Relaxed crystal structures

AgCuAl2S4 (I-4), relaxed in r2SCAN:
{"group": "I-4", "cell": {"a": 5.488, "c": 10.487}, "sites": [["Ag", "2a", 0, 0, 0], ["Cu", "2c", 0, 0.5, 0.25], ["Al", "2b", 0, 0, 0.5], ["Al", "2d", 0, 0.5, 0.75], ["S", "8g", 0.2757, 0.2658, 0.1327]]}

AgCu2TaS4 (P-42m), relaxed in r2SCAN:
{"group": "P-42m", "cell": {"a": 5.536, "c": 5.982}, "sites": [["Ta", "1a", 0, 0, 0], ["Ag", "1c", 0, 0, 0.5], ["Cu", "2e", 0.5, 0, 0], ["S", "4n", 0.2467, 0.2467, 0.213]]}

AgCu2TaTe2S2 (Cmm2), relaxed in r2SCAN:
{"group": "Cmm2", "cell": {"a": 8.363, "b": 8.032, "c": 6.142}, "sites": [["Ta", "2a", 0, 0, 0], ["Ag", "2a", 0, 0, 0.4946], ["Cu", "4c", 0.25, 0.25, 0.0143], ["S", "4d", 0.2301, 0, 0.2079], ["Te", "4e", 0, 0.2756, 0.7613]]}

LiAgCu2HfTe2S2 (Cmm2), relaxed in r2SCAN:
{"group": "Cmm2", "cell": {"a": 8.405, "b": 8.253, "c": 6.167}, "sites": [["Hf", "2a", 0, 0, 0], ["Ag", "2a", 0, 0, 0.4972], ["Li", "2b", 0, 0.5, 0.3904], ["Cu", "4c", 0.25, 0.25, 0.0161], ["S", "4d", 0.2377, 0, 0.2138], ["Te", "4e", 0, 0.2755, 0.76]]}

AgCuWS4 (I222), relaxed in r2SCAN:
{"group": "I222", "cell": {"a": 5.461, "b": 5.9, "c": 10.365}, "sites": [["W", "2a", 0, 0, 0], ["Cu", "2b", 0.5, 0, 0], ["Ag", "2d", 0, 0.5, 0], ["S", "8k", 0.2413, 0.2075, 0.1281]]}

AgCu2TaTe2S2 (P2), relaxed in r2SCAN:
{"group": "P2", "cell": {"a": 5.764, "b": 5.727, "c": 6.203, "beta": 93.38}, "sites": [["Ta", "1a", 0, 0, 0], ["Cu", "1a", 0, 0.4907, 0], ["Cu", "1c", 0.5, 0.016, 0], ["Ag", "1b", 0, 0.0091, 0.5], ["S", "2e", 0.229, 0.2404, 0.8033], ["Te", "2e", 0.2813, 0.733, 0.2514]]}

AgCu2TaTe2S2 (P222), relaxed in r2SCAN:
{"group": "P222", "cell": {"a": 5.758, "b": 11.527, "c": 6.181}, "sites": [["Cu", "1a", 0, 0, 0], ["Cu", "1c", 0, 0.5, 0], ["Ta", "2m", 0, 0.241, 0], ["Cu", "2o", 0.5, 0.2308, 0], ["Ag", "2n", 0, 0.2277, 0.5], ["S", "4u", 0.2382, 0.1217, 0.7983], ["Te", "4u", 0.2692, 0.3748, 0.2457]]}

AgCu2TaTe2S2 (I-4m2), relaxed in r2SCAN:
{"group": "I-4m2", "cell": {"a": 8.185, "c": 12.379}, "sites": [["Ta", "2a", 0, 0, 0], ["Ta", "2b", 0, 0, 0.5], ["Ag", "4e", 0, 0, 0.2461], ["Cu", "8g", 0.2431, 0.2431, 0], ["S", "8i", 0.2358, 0, 0.1022], ["Te", "8i", 0.2692, 0, 0.6207]]}
